Relaxed structures from a DFT study of these cases:
- a 2-atom Ag cluster on bare TiN(111), ending in Ti
- a single Ag adatom on bare TiN(111), ending in Ti
- a 3-atom Ag cluster on bare TiN(111), ending in Ti
- a 4-atom Ag cluster on bare TiN(111), ending in Ti
- a 5-atom Ag cluster on bare TiN(111), ending in Ti
- a 6-atom Ag cluster on bare TiN(111), ending in Ti

They can include metastable forms and reference structures, such as a clean host or a free molecule. Learned potentials proposed many of the starting structures, and made any amorphous part.

A slab (Ag5N36O12Ti48), relaxed in PBEsol with the first 48 atoms held:
101
Lattice="10.3475 0 0 -5.1737 8.9612 0 0 0 26.7" pbc="T T F"
O 1.725 0 2
O 6.898 0 2
O -0.862 1.494 2
O 4.311 1.494 2
O 1.725 2.987 2
O 6.898 2.987 2
O -0.862 4.481 2
O 4.311 4.481 2
O -3.449 5.974 2
O 1.725 5.974 2
O -0.862 7.468 2
O 4.311 7.468 2
Ti 3.449 0 2.95
Ti 8.623 0 2.95
Ti 0.862 1.494 2.95
Ti 6.036 1.494 2.95
Ti -1.725 2.987 2.95
Ti 3.449 2.987 2.95
Ti 0.862 4.481 2.95
Ti 6.036 4.481 2.95
Ti -1.725 5.974 2.95
Ti 3.449 5.974 2.95
Ti -4.312 7.468 2.95
Ti 0.862 7.468 2.95
N 0 0 4.17
N 5.174 0 4.17
N 2.587 1.494 4.17
N 7.761 1.494 4.17
N 0 2.987 4.17
N 5.174 2.987 4.17
N -2.587 4.481 4.17
N 2.587 4.481 4.17
N 0 5.974 4.17
N 5.174 5.974 4.17
N -2.587 7.468 4.17
N 2.587 7.468 4.17
Ti 1.725 0 5.389
Ti 6.898 0 5.389
Ti -0.862 1.494 5.389
Ti 4.311 1.494 5.389
Ti 1.725 2.987 5.389
Ti 6.898 2.987 5.389
Ti -0.862 4.481 5.389
Ti 4.311 4.481 5.389
Ti -3.449 5.974 5.389
Ti 1.725 5.974 5.389
Ti -0.862 7.468 5.389
Ti 4.311 7.468 5.389
N 3.447 0.002 6.609
N 8.625 0 6.61
N 0.86 1.496 6.61
N 6.035 1.499 6.609
N -1.722 2.993 6.609
N 3.447 2.99 6.61
N 0.868 4.483 6.61
N 6.038 4.486 6.61
N -1.722 5.978 6.611
N 3.453 5.972 6.611
N 0.865 7.467 6.61
N 6.035 7.466 6.61
Ti 5.176 0.004 7.827
Ti 2.58 1.496 7.832
Ti 7.759 1.495 7.826
Ti 0.007 2.996 7.841
Ti 5.172 2.992 7.831
Ti -2.584 4.489 7.832
Ti 0.005 5.966 7.838
Ti -2.596 7.468 7.839
Ti 2.592 7.462 7.831
Ti -5.167 8.955 7.839
Ti 2.587 4.483 7.85
Ti 5.175 5.976 7.851
N 6.9 0.004 9.04
N -0.854 1.498 9.039
N 4.311 1.501 9.036
N 6.897 2.995 9.035
N -0.864 7.466 9.039
N 1.722 2.999 9.072
N -0.851 4.485 9.068
N 4.311 4.487 9.075
N -3.452 5.985 9.07
N 1.73 5.966 9.068
N 4.321 7.462 9.069
N -3.452 8.956 9.069
Ti 3.444 0.01 10.132
Ti 0.866 1.499 10.146
Ti 6.034 1.51 10.146
Ti -1.721 3.002 10.133
Ti 3.448 2.983 10.138
Ti 6.049 4.487 10.141
Ti -1.721 5.979 10.146
Ti 0.875 7.465 10.123
Ti 3.456 8.956 10.123
Ti 0.866 4.489 10.173
Ti 3.451 5.983 10.159
Ti -4.31 7.474 10.17
Ag 4.363 1.474 12.303
Ag 9.411 1.474 12.264
Ag 6.898 2.939 12.303
Ag -0.798 7.524 12.264
Ag 1.737 8.946 12.321

A slab (Ag5N36O12Ti48, net moment 1.8 μB), relaxed in PBEsol with the first 48 atoms held:
101
Lattice="10.3475 0 0 -5.1737 8.9612 0 0 0 26.7" pbc="T T F"
O 1.725 0 2
O 6.898 0 2
O -0.862 1.494 2
O 4.311 1.494 2
O 1.725 2.987 2
O 6.898 2.987 2
O -0.862 4.481 2
O 4.311 4.481 2
O -3.449 5.974 2
O 1.725 5.974 2
O -0.862 7.468 2
O 4.311 7.468 2
Ti 3.449 0 2.95
Ti 8.623 0 2.95
Ti 0.862 1.494 2.95
Ti 6.036 1.494 2.95
Ti -1.725 2.987 2.95
Ti 3.449 2.987 2.95
Ti 0.862 4.481 2.95
Ti 6.036 4.481 2.95
Ti -1.725 5.974 2.95
Ti 3.449 5.974 2.95
Ti -4.312 7.468 2.95
Ti 0.862 7.468 2.95
N 0 0 4.17
N 5.174 0 4.17
N 2.587 1.494 4.17
N 7.761 1.494 4.17
N 0 2.987 4.17
N 5.174 2.987 4.17
N -2.587 4.481 4.17
N 2.587 4.481 4.17
N 0 5.974 4.17
N 5.174 5.974 4.17
N -2.587 7.468 4.17
N 2.587 7.468 4.17
Ti 1.725 0 5.389
Ti 6.898 0 5.389
Ti -0.862 1.494 5.389
Ti 4.311 1.494 5.389
Ti 1.725 2.987 5.389
Ti 6.898 2.987 5.389
Ti -0.862 4.481 5.389
Ti 4.311 4.481 5.389
Ti -3.449 5.974 5.389
Ti 1.725 5.974 5.389
Ti -0.862 7.468 5.389
Ti 4.311 7.468 5.389
N 3.45 0.006 6.613
N 0.861 1.494 6.612
N 6.038 1.494 6.607
N -1.721 2.988 6.608
N 3.446 2.99 6.609
N 0.86 4.485 6.613
N 6.037 4.484 6.608
N -1.722 5.98 6.609
N 3.448 5.974 6.611
N -4.307 7.47 6.612
N 0.866 7.471 6.612
N 3.453 8.959 6.611
Ti 2.58 1.495 7.841
Ti 7.765 1.489 7.832
Ti 0.006 2.988 7.836
Ti 5.175 2.99 7.832
Ti -2.587 4.482 7.832
Ti 2.578 4.483 7.839
Ti 0.005 5.982 7.842
Ti 5.174 5.976 7.836
Ti -2.583 7.478 7.84
Ti 2.59 7.466 7.842
Ti -5.171 8.959 7.843
Ti -0.001 8.958 7.834
N 4.301 1.495 9.048
N 6.905 2.984 9.048
N -0.854 4.494 9.048
N 1.731 0.011 9.069
N -0.853 1.486 9.058
N 1.707 2.99 9.066
N 4.303 4.485 9.053
N -3.442 5.988 9.052
N 1.716 5.978 9.07
N -0.851 7.488 9.065
N 4.321 7.459 9.064
N 1.732 8.952 9.057
Ti 6.037 1.494 10.119
Ti -1.712 2.992 10.121
Ti 3.451 2.992 10.133
Ti 6.04 4.486 10.135
Ti -1.72 5.981 10.133
Ti 3.452 5.976 10.147
Ti 3.459 0.017 10.158
Ti 8.628 0.003 10.158
Ti 0.86 1.497 10.157
Ti 0.852 4.489 10.159
Ti -4.304 7.472 10.15
Ti 0.869 7.48 10.157
Ag 7.71 1.592 12.323
Ag 5.173 2.969 12.31
Ag -2.562 4.483 12.311
Ag 5.248 5.856 12.322
Ag 6.796 3.18 14.451

A slab (Ag5N36O12Ti48, net moment 2.5 μB), relaxed in PBEsol with the first 48 atoms held:
101
Lattice="10.3475 0 0 -5.1737 8.9612 0 0 0 26.7" pbc="T T F"
O 1.725 0 2
O 6.898 0 2
O -0.862 1.494 2
O 4.311 1.494 2
O 1.725 2.987 2
O 6.898 2.987 2
O -0.862 4.481 2
O 4.311 4.481 2
O -3.449 5.974 2
O 1.725 5.974 2
O -0.862 7.468 2
O 4.311 7.468 2
Ti 3.449 0 2.95
Ti 8.623 0 2.95
Ti 0.862 1.494 2.95
Ti 6.036 1.494 2.95
Ti -1.725 2.987 2.95
Ti 3.449 2.987 2.95
Ti 0.862 4.481 2.95
Ti 6.036 4.481 2.95
Ti -1.725 5.974 2.95
Ti 3.449 5.974 2.95
Ti -4.312 7.468 2.95
Ti 0.862 7.468 2.95
N 0 0 4.17
N 5.174 0 4.17
N 2.587 1.494 4.17
N 7.761 1.494 4.17
N 0 2.987 4.17
N 5.174 2.987 4.17
N -2.587 4.481 4.17
N 2.587 4.481 4.17
N 0 5.974 4.17
N 5.174 5.974 4.17
N -2.587 7.468 4.17
N 2.587 7.468 4.17
Ti 1.725 0 5.389
Ti 6.898 0 5.389
Ti -0.862 1.494 5.389
Ti 4.311 1.494 5.389
Ti 1.725 2.987 5.389
Ti 6.898 2.987 5.389
Ti -0.862 4.481 5.389
Ti 4.311 4.481 5.389
Ti -3.449 5.974 5.389
Ti 1.725 5.974 5.389
Ti -0.862 7.468 5.389
Ti 4.311 7.468 5.389
N 3.45 0 6.612
N 8.627 0.003 6.611
N 0.867 1.493 6.61
N 6.037 1.495 6.611
N -1.725 2.99 6.608
N 3.449 2.984 6.61
N 0.863 4.482 6.607
N 6.033 4.48 6.611
N -1.728 5.976 6.609
N 3.449 5.977 6.609
N -4.312 7.468 6.611
N 0.864 7.472 6.609
Ti 0.005 -0.001 7.839
Ti 5.174 0.007 7.84
Ti 2.592 1.486 7.837
Ti 7.762 1.496 7.835
Ti 0.001 2.989 7.834
Ti 5.173 2.983 7.839
Ti 2.586 4.481 7.835
Ti 7.755 4.48 7.835
Ti 0 5.974 7.83
Ti 5.172 5.974 7.836
Ti -2.592 7.471 7.839
Ti 2.591 7.473 7.836
N -0.846 1.499 9.05
N 4.302 4.471 9.05
N -0.867 7.479 9.044
N 6.906 0.015 9.061
N 4.322 1.482 9.071
N 1.73 2.982 9.057
N 6.886 2.987 9.064
N -0.868 4.483 9.059
N 1.729 5.982 9.059
N 6.884 5.977 9.062
N 4.32 7.48 9.063
N -3.442 8.948 9.071
Ti 8.636 0.021 10.148
Ti 0.872 1.493 10.139
Ti 3.453 2.982 10.138
Ti 8.621 2.983 10.134
Ti 6.016 4.483 10.148
Ti -1.73 5.989 10.127
Ti 3.46 5.978 10.135
Ti 0.858 7.483 10.127
Ti 6.047 1.496 10.169
Ti 0.865 4.482 10.15
Ti 6.034 7.463 10.169
Ti -1.716 8.954 10.159
Ag 0.004 3.046 12.306
Ag -2.507 4.51 12.269
Ag 2.54 4.51 12.306
Ag -0.005 5.992 12.329
Ag 2.527 7.419 12.27

A slab (Ag5N36O12Ti48, net moment 2.6 μB), relaxed in PBEsol with the first 48 atoms held:
101
Lattice="10.3475 0 0 -5.1737 8.9612 0 0 0 26.7" pbc="T T F"
O 1.725 0 2
O 6.898 0 2
O -0.862 1.494 2
O 4.311 1.494 2
O 1.725 2.987 2
O 6.898 2.987 2
O -0.862 4.481 2
O 4.311 4.481 2
O -3.449 5.974 2
O 1.725 5.974 2
O -0.862 7.468 2
O 4.311 7.468 2
Ti 3.449 0 2.95
Ti 8.623 0 2.95
Ti 0.862 1.494 2.95
Ti 6.036 1.494 2.95
Ti -1.725 2.987 2.95
Ti 3.449 2.987 2.95
Ti 0.862 4.481 2.95
Ti 6.036 4.481 2.95
Ti -1.725 5.974 2.95
Ti 3.449 5.974 2.95
Ti -4.312 7.468 2.95
Ti 0.862 7.468 2.95
N 0 0 4.17
N 5.174 0 4.17
N 2.587 1.494 4.17
N 7.761 1.494 4.17
N 0 2.987 4.17
N 5.174 2.987 4.17
N -2.587 4.481 4.17
N 2.587 4.481 4.17
N 0 5.974 4.17
N 5.174 5.974 4.17
N -2.587 7.468 4.17
N 2.587 7.468 4.17
Ti 1.725 0 5.389
Ti 6.898 0 5.389
Ti -0.862 1.494 5.389
Ti 4.311 1.494 5.389
Ti 1.725 2.987 5.389
Ti 6.898 2.987 5.389
Ti -0.862 4.481 5.389
Ti 4.311 4.481 5.389
Ti -3.449 5.974 5.389
Ti 1.725 5.974 5.389
Ti -0.862 7.468 5.389
Ti 4.311 7.468 5.389
N 3.446 0.001 6.61
N 0.86 1.494 6.611
N 6.035 1.498 6.611
N -1.722 2.991 6.61
N 3.446 2.989 6.61
N 0.867 4.482 6.611
N 6.038 4.485 6.61
N -1.722 5.978 6.611
N 3.452 5.971 6.612
N 0.864 7.466 6.61
N 6.034 7.465 6.611
N 3.451 8.96 6.61
Ti 5.175 0.004 7.829
Ti 2.579 1.495 7.833
Ti 7.758 1.494 7.828
Ti 0.007 2.995 7.842
Ti 5.172 2.992 7.833
Ti -2.584 4.489 7.834
Ti 0.004 5.965 7.84
Ti -2.597 7.466 7.841
Ti 2.591 7.461 7.833
Ti -5.167 8.954 7.84
Ti 2.586 4.481 7.851
Ti 5.175 5.976 7.851
N 6.899 0.003 9.042
N -0.854 1.497 9.04
N 4.31 1.5 9.038
N 6.897 2.994 9.037
N -0.866 7.464 9.041
N 1.722 2.997 9.074
N -0.852 4.484 9.069
N 4.31 4.487 9.077
N -3.454 5.984 9.073
N 1.728 5.964 9.069
N 4.321 7.461 9.07
N -3.454 8.955 9.07
Ti 3.442 0.008 10.134
Ti 0.864 1.496 10.149
Ti 6.032 1.508 10.148
Ti -1.722 3.001 10.135
Ti 3.446 2.98 10.141
Ti 6.049 4.483 10.142
Ti -1.721 5.977 10.149
Ti 0.873 7.463 10.126
Ti 3.454 8.954 10.126
Ti 0.865 4.486 10.174
Ti 3.449 5.981 10.162
Ti -4.311 7.472 10.173
Ag 4.364 1.47 12.305
Ag 9.408 1.47 12.268
Ag 6.897 2.934 12.305
Ag -0.798 7.524 12.268
Ag 1.736 8.945 12.324

A slab (Ag5N36O12Ti48, net moment 3.8 μB), relaxed in PBEsol with the first 48 atoms held:
101
Lattice="10.3475 0 0 -5.1737 8.9612 0 0 0 26.7" pbc="T T F"
O 1.725 0 2
O 6.898 0 2
O -0.862 1.494 2
O 4.311 1.494 2
O 1.725 2.987 2
O 6.898 2.987 2
O -0.862 4.481 2
O 4.311 4.481 2
O -3.449 5.974 2
O 1.725 5.974 2
O -0.862 7.468 2
O 4.311 7.468 2
Ti 3.449 0 2.95
Ti 8.623 0 2.95
Ti 0.862 1.494 2.95
Ti 6.036 1.494 2.95
Ti -1.725 2.987 2.95
Ti 3.449 2.987 2.95
Ti 0.862 4.481 2.95
Ti 6.036 4.481 2.95
Ti -1.725 5.974 2.95
Ti 3.449 5.974 2.95
Ti -4.312 7.468 2.95
Ti 0.862 7.468 2.95
N 0 0 4.17
N 5.174 0 4.17
N 2.587 1.494 4.17
N 7.761 1.494 4.17
N 0 2.987 4.17
N 5.174 2.987 4.17
N -2.587 4.481 4.17
N 2.587 4.481 4.17
N 0 5.974 4.17
N 5.174 5.974 4.17
N -2.587 7.468 4.17
N 2.587 7.468 4.17
Ti 1.725 0 5.389
Ti 6.898 0 5.389
Ti -0.862 1.494 5.389
Ti 4.311 1.494 5.389
Ti 1.725 2.987 5.389
Ti 6.898 2.987 5.389
Ti -0.862 4.481 5.389
Ti 4.311 4.481 5.389
Ti -3.449 5.974 5.389
Ti 1.725 5.974 5.389
Ti -0.862 7.468 5.389
Ti 4.311 7.468 5.389
N 3.452 0.004 6.608
N 8.618 0.001 6.613
N 0.861 1.492 6.613
N 6.038 1.498 6.612
N -1.72 2.984 6.614
N 3.453 2.991 6.614
N 0.865 4.476 6.612
N 6.034 4.482 6.613
N -1.722 5.97 6.608
N 3.444 5.973 6.614
N 0.866 7.468 6.608
N 6.029 7.468 6.611
Ti 10.333 0.003 7.836
Ti 2.585 1.504 7.834
Ti 0.003 2.981 7.846
Ti 5.177 2.993 7.846
Ti 7.759 4.47 7.834
Ti 0.006 5.975 7.832
Ti 5.159 5.97 7.836
Ti -2.584 7.467 7.824
Ti 2.59 7.467 7.847
Ti 0.006 8.96 7.832
Ti 7.762 1.498 7.851
Ti 2.588 4.475 7.851
N 1.712 0.003 9.021
N 6.886 5.971 9.021
N 6.908 0.008 9.066
N 4.313 1.5 9.056
N 9.477 1.496 9.078
N 1.737 2.978 9.076
N 6.911 2.995 9.076
N -0.861 4.474 9.056
N 4.303 4.479 9.078
N 1.734 5.965 9.066
N -0.857 7.468 9.05
N 4.301 7.468 9.073
Ti 3.445 0.009 10.11
Ti 0.869 1.475 10.148
Ti 6.043 4.499 10.149
Ti -1.729 5.965 10.11
Ti 0.865 7.468 10.136
Ti 6.034 7.468 10.132
Ti 8.62 0.002 10.171
Ti 6.034 1.489 10.151
Ti -1.718 2.996 10.173
Ti 3.456 2.978 10.173
Ti 0.86 4.485 10.151
Ti 3.447 5.973 10.171
Ag -3.26 6 12.304
Ag -0.214 5.999 12.307
Ag -3.26 8.936 12.304
Ag -0.213 8.937 12.307
Ag -1.735 7.468 14.076

A slab (Ag5N36O12Ti48, net moment 4.8 μB), relaxed in r2SCAN+rVV10 with the first 48 atoms held:
101
Lattice="10.3475 0 0 -5.1737 8.9612 0 0 0 26.7" pbc="T T F"
O 1.725 0 2
O 6.898 0 2
O -0.862 1.494 2
O 4.311 1.494 2
O 1.725 2.987 2
O 6.898 2.987 2
O -0.862 4.481 2
O 4.311 4.481 2
O -3.449 5.974 2
O 1.725 5.974 2
O -0.862 7.468 2
O 4.311 7.468 2
Ti 3.449 0 2.95
Ti 8.623 0 2.95
Ti 0.862 1.494 2.95
Ti 6.036 1.494 2.95
Ti -1.725 2.987 2.95
Ti 3.449 2.987 2.95
Ti 0.862 4.481 2.95
Ti 6.036 4.481 2.95
Ti -1.725 5.974 2.95
Ti 3.449 5.974 2.95
Ti -4.312 7.468 2.95
Ti 0.862 7.468 2.95
N 0 0 4.17
N 5.174 0 4.17
N 2.587 1.494 4.17
N 7.761 1.494 4.17
N 0 2.987 4.17
N 5.174 2.987 4.17
N -2.587 4.481 4.17
N 2.587 4.481 4.17
N 0 5.974 4.17
N 5.174 5.974 4.17
N -2.587 7.468 4.17
N 2.587 7.468 4.17
Ti 1.725 0 5.389
Ti 6.898 0 5.389
Ti -0.862 1.494 5.389
Ti 4.311 1.494 5.389
Ti 1.725 2.987 5.389
Ti 6.898 2.987 5.389
Ti -0.862 4.481 5.389
Ti 4.311 4.481 5.389
Ti -3.449 5.974 5.389
Ti 1.725 5.974 5.389
Ti -0.862 7.468 5.389
Ti 4.311 7.468 5.389
N 3.449 0.001 6.629
N 8.624 0.001 6.627
N 0.864 1.492 6.626
N 6.036 1.494 6.627
N -1.725 2.989 6.625
N 3.45 2.985 6.626
N 0.862 4.481 6.624
N 6.035 4.48 6.627
N -1.726 5.974 6.625
N 3.448 5.975 6.625
N -4.311 7.468 6.627
N 0.863 7.469 6.625
Ti 5.172 0.004 7.865
Ti 2.588 1.491 7.862
Ti 7.762 1.493 7.862
Ti 0 2.989 7.865
Ti 5.175 2.986 7.864
Ti 2.585 4.481 7.865
Ti 7.759 4.481 7.863
Ti 0.002 5.971 7.862
Ti 5.173 5.973 7.862
Ti -2.59 7.471 7.865
Ti 2.588 7.469 7.863
Ti -5.174 8.959 7.864
N 6.904 0.008 9.081
N -0.849 1.495 9.072
N 4.32 1.485 9.087
N 1.729 2.98 9.082
N 6.888 2.99 9.087
N -0.869 4.481 9.095
N 4.304 4.47 9.072
N 1.728 5.98 9.095
N 6.888 5.974 9.081
N -0.867 7.476 9.068
N 4.314 7.478 9.087
N -3.446 8.949 9.087
Ti 8.63 0.024 10.206
Ti 0.868 1.487 10.195
Ti 6.049 1.492 10.235
Ti 3.452 2.979 10.195
Ti 8.62 2.973 10.189
Ti 0.866 4.475 10.213
Ti 6.012 4.486 10.206
Ti -1.732 5.991 10.184
Ti 3.464 5.97 10.19
Ti 0.852 7.483 10.184
Ti 6.031 7.456 10.235
Ti -1.719 8.952 10.228
Ag -2.511 4.505 12.347
Ag 2.528 7.415 12.347
Ag 0 3.036 12.389
Ag 2.545 4.505 12.389
Ag -0.008 5.989 12.408

A slab (Ag5N36O12Ti48, net moment 4.1 μB), relaxed in RPBE with the first 48 atoms held:
101
Lattice="10.3475 0 0 -5.1737 8.9612 0 0 0 26.7" pbc="T T F"
O 1.725 0 2
O 6.898 0 2
O -0.862 1.494 2
O 4.311 1.494 2
O 1.725 2.987 2
O 6.898 2.987 2
O -0.862 4.481 2
O 4.311 4.481 2
O -3.449 5.974 2
O 1.725 5.974 2
O -0.862 7.468 2
O 4.311 7.468 2
Ti 3.449 0 2.95
Ti 8.623 0 2.95
Ti 0.862 1.494 2.95
Ti 6.036 1.494 2.95
Ti -1.725 2.987 2.95
Ti 3.449 2.987 2.95
Ti 0.862 4.481 2.95
Ti 6.036 4.481 2.95
Ti -1.725 5.974 2.95
Ti 3.449 5.974 2.95
Ti -4.312 7.468 2.95
Ti 0.862 7.468 2.95
N 0 0 4.17
N 5.174 0 4.17
N 2.587 1.494 4.17
N 7.761 1.494 4.17
N 0 2.987 4.17
N 5.174 2.987 4.17
N -2.587 4.481 4.17
N 2.587 4.481 4.17
N 0 5.974 4.17
N 5.174 5.974 4.17
N -2.587 7.468 4.17
N 2.587 7.468 4.17
Ti 1.725 0 5.389
Ti 6.898 0 5.389
Ti -0.862 1.494 5.389
Ti 4.311 1.494 5.389
Ti 1.725 2.987 5.389
Ti 6.898 2.987 5.389
Ti -0.862 4.481 5.389
Ti 4.311 4.481 5.389
Ti -3.449 5.974 5.389
Ti 1.725 5.974 5.389
Ti -0.862 7.468 5.389
Ti 4.311 7.468 5.389
N 3.45 -0.001 6.662
N 8.624 0.001 6.659
N 0.864 1.494 6.659
N 6.036 1.493 6.66
N -1.724 2.99 6.658
N 3.448 2.986 6.659
N 0.862 4.482 6.659
N 6.035 4.48 6.659
N -1.725 5.974 6.66
N 3.447 5.975 6.658
N -4.311 7.467 6.66
N 0.862 7.468 6.66
Ti 0.002 -0.001 7.914
Ti 5.175 0.002 7.92
Ti 2.589 1.489 7.915
Ti 7.762 1.496 7.914
Ti 0.001 2.991 7.921
Ti 5.173 2.985 7.914
Ti 2.583 4.482 7.921
Ti 7.759 4.481 7.916
Ti 0.002 5.971 7.923
Ti 5.171 5.974 7.914
Ti -2.589 7.467 7.92
Ti 2.587 7.469 7.916
N 6.903 0.01 9.162
N -0.849 1.5 9.15
N 4.32 1.482 9.165
N 1.727 2.982 9.164
N 6.888 2.988 9.164
N -0.866 4.481 9.176
N 4.3 4.473 9.15
N 1.726 5.977 9.176
N 6.887 5.975 9.162
N -0.866 7.473 9.155
N 4.316 7.477 9.164
N -3.444 8.948 9.165
Ti 8.634 0.023 10.286
Ti 0.869 1.485 10.284
Ti 6.045 1.494 10.322
Ti 3.453 2.977 10.284
Ti 8.618 2.981 10.292
Ti 0.867 4.473 10.336
Ti 6.01 4.483 10.286
Ti -1.734 5.982 10.289
Ti 3.457 5.976 10.293
Ti 0.86 7.48 10.289
Ti 6.032 7.46 10.322
Ti -1.719 8.952 10.316
Ag 7.73 4.5 12.54
Ag 2.585 7.505 12.54
Ag -0.014 2.956 12.581
Ag 2.62 4.477 12.581
Ag -0.033 6.032 12.606

A slab (Ag5N36O12Ti48, net moment 6.3 μB), relaxed in r2SCAN+rVV10 with the first 48 atoms held:
101
Lattice="10.3475 0 0 -5.1737 8.9612 0 0 0 26.7" pbc="T T F"
O 1.725 0 2
O 6.898 0 2
O -0.862 1.494 2
O 4.311 1.494 2
O 1.725 2.987 2
O 6.898 2.987 2
O -0.862 4.481 2
O 4.311 4.481 2
O -3.449 5.974 2
O 1.725 5.974 2
O -0.862 7.468 2
O 4.311 7.468 2
Ti 3.449 0 2.95
Ti 8.623 0 2.95
Ti 0.862 1.494 2.95
Ti 6.036 1.494 2.95
Ti -1.725 2.987 2.95
Ti 3.449 2.987 2.95
Ti 0.862 4.481 2.95
Ti 6.036 4.481 2.95
Ti -1.725 5.974 2.95
Ti 3.449 5.974 2.95
Ti -4.312 7.468 2.95
Ti 0.862 7.468 2.95
N 0 0 4.17
N 5.174 0 4.17
N 2.587 1.494 4.17
N 7.761 1.494 4.17
N 0 2.987 4.17
N 5.174 2.987 4.17
N -2.587 4.481 4.17
N 2.587 4.481 4.17
N 0 5.974 4.17
N 5.174 5.974 4.17
N -2.587 7.468 4.17
N 2.587 7.468 4.17
Ti 1.725 0 5.389
Ti 6.898 0 5.389
Ti -0.862 1.494 5.389
Ti 4.311 1.494 5.389
Ti 1.725 2.987 5.389
Ti 6.898 2.987 5.389
Ti -0.862 4.481 5.389
Ti 4.311 4.481 5.389
Ti -3.449 5.974 5.389
Ti 1.725 5.974 5.389
Ti -0.862 7.468 5.389
Ti 4.311 7.468 5.389
N 3.451 0.003 6.623
N 8.62 0 6.63
N 0.86 1.494 6.629
N 6.037 1.496 6.628
N -1.722 2.984 6.63
N 3.452 2.991 6.63
N 0.864 4.478 6.628
N 6.034 4.481 6.629
N -1.723 5.971 6.623
N 3.446 5.974 6.63
N 0.864 7.468 6.625
N 6.032 7.468 6.626
Ti 10.337 0.004 7.862
Ti 2.585 1.504 7.86
Ti 7.761 1.495 7.878
Ti 0 2.986 7.871
Ti 5.174 2.989 7.871
Ti 2.587 4.479 7.878
Ti 7.759 4.471 7.86
Ti 0.004 5.976 7.86
Ti 5.164 5.971 7.863
Ti -2.584 7.468 7.851
Ti 2.589 7.468 7.873
Ti 0.004 8.959 7.86
N 1.713 0.003 9.051
N 6.907 0.008 9.09
N 4.312 1.497 9.083
N 9.477 1.497 9.098
N 1.735 2.98 9.092
N 6.908 2.994 9.092
N -0.862 4.478 9.083
N 4.303 4.477 9.098
N 1.733 5.967 9.09
N 6.886 5.972 9.051
N -0.856 7.468 9.079
N 4.304 7.468 9.088
Ti 3.442 0.008 10.163
Ti 0.869 1.48 10.206
Ti 6.035 1.494 10.208
Ti -1.72 2.996 10.239
Ti 3.453 2.978 10.239
Ti 0.862 4.481 10.208
Ti 6.043 4.495 10.207
Ti -1.731 5.966 10.163
Ti 3.449 5.976 10.237
Ti 0.87 7.468 10.188
Ti 6.03 7.468 10.192
Ti 3.449 8.959 10.237
Ag -3.26 5.995 12.383
Ag -0.211 5.999 12.379
Ag -3.26 8.941 12.382
Ag -0.21 8.936 12.381
Ag -1.732 7.467 14.18

A slab (Ag5N36O12Ti48, net moment 5.4 μB), relaxed in RPBE with the first 48 atoms held:
101
Lattice="10.3475 0 0 -5.1737 8.9612 0 0 0 26.7" pbc="T T F"
O 1.725 0 2
O 6.898 0 2
O -0.862 1.494 2
O 4.311 1.494 2
O 1.725 2.987 2
O 6.898 2.987 2
O -0.862 4.481 2
O 4.311 4.481 2
O -3.449 5.974 2
O 1.725 5.974 2
O -0.862 7.468 2
O 4.311 7.468 2
Ti 3.449 0 2.95
Ti 8.623 0 2.95
Ti 0.862 1.494 2.95
Ti 6.036 1.494 2.95
Ti -1.725 2.987 2.95
Ti 3.449 2.987 2.95
Ti 0.862 4.481 2.95
Ti 6.036 4.481 2.95
Ti -1.725 5.974 2.95
Ti 3.449 5.974 2.95
Ti -4.312 7.468 2.95
Ti 0.862 7.468 2.95
N 0 0 4.17
N 5.174 0 4.17
N 2.587 1.494 4.17
N 7.761 1.494 4.17
N 0 2.987 4.17
N 5.174 2.987 4.17
N -2.587 4.481 4.17
N 2.587 4.481 4.17
N 0 5.974 4.17
N 5.174 5.974 4.17
N -2.587 7.468 4.17
N 2.587 7.468 4.17
Ti 1.725 0 5.389
Ti 6.898 0 5.389
Ti -0.862 1.494 5.389
Ti 4.311 1.494 5.389
Ti 1.725 2.987 5.389
Ti 6.898 2.987 5.389
Ti -0.862 4.481 5.389
Ti 4.311 4.481 5.389
Ti -3.449 5.974 5.389
Ti 1.725 5.974 5.389
Ti -0.862 7.468 5.389
Ti 4.311 7.468 5.389
N 3.45 0.003 6.658
N 8.62 0.001 6.663
N 0.86 1.493 6.662
N 6.037 1.495 6.661
N -1.722 2.985 6.663
N 3.452 2.99 6.663
N 0.863 4.479 6.661
N 6.035 4.481 6.662
N -1.723 5.972 6.659
N 3.446 5.974 6.664
N 0.863 7.467 6.659
N 6.033 7.468 6.661
Ti 10.34 0.002 7.915
Ti 2.586 1.503 7.915
Ti 7.76 1.496 7.93
Ti -0.001 2.986 7.924
Ti 5.174 2.987 7.922
Ti 2.587 4.478 7.928
Ti 7.76 4.472 7.917
Ti 0.001 5.977 7.915
Ti 5.167 5.972 7.915
Ti -2.583 7.467 7.909
Ti 2.587 7.468 7.925
Ti 0.002 8.958 7.914
N 1.714 0.002 9.138
N 6.889 5.972 9.139
N 6.905 0.005 9.17
N 4.311 1.498 9.161
N 9.477 1.495 9.176
N 1.736 2.98 9.173
N 6.91 2.993 9.173
N -0.864 4.478 9.165
N 4.304 4.479 9.173
N 1.732 5.967 9.168
N -0.859 7.468 9.164
N 4.306 7.468 9.17
Ti 3.445 0.014 10.266
Ti 0.866 1.481 10.298
Ti 6.036 1.493 10.298
Ti -1.718 2.991 10.328
Ti 3.456 2.984 10.326
Ti 0.863 4.478 10.294
Ti 6.038 4.489 10.294
Ti -1.73 5.966 10.275
Ti 3.449 5.975 10.322
Ti 0.867 7.465 10.29
Ti 6.033 7.466 10.294
Ti 3.449 8.959 10.325
Ag -3.284 5.923 12.583
Ag -0.188 5.919 12.581
Ag -3.277 8.953 12.576
Ag -0.196 8.953 12.579
Ag -1.738 7.431 14.513
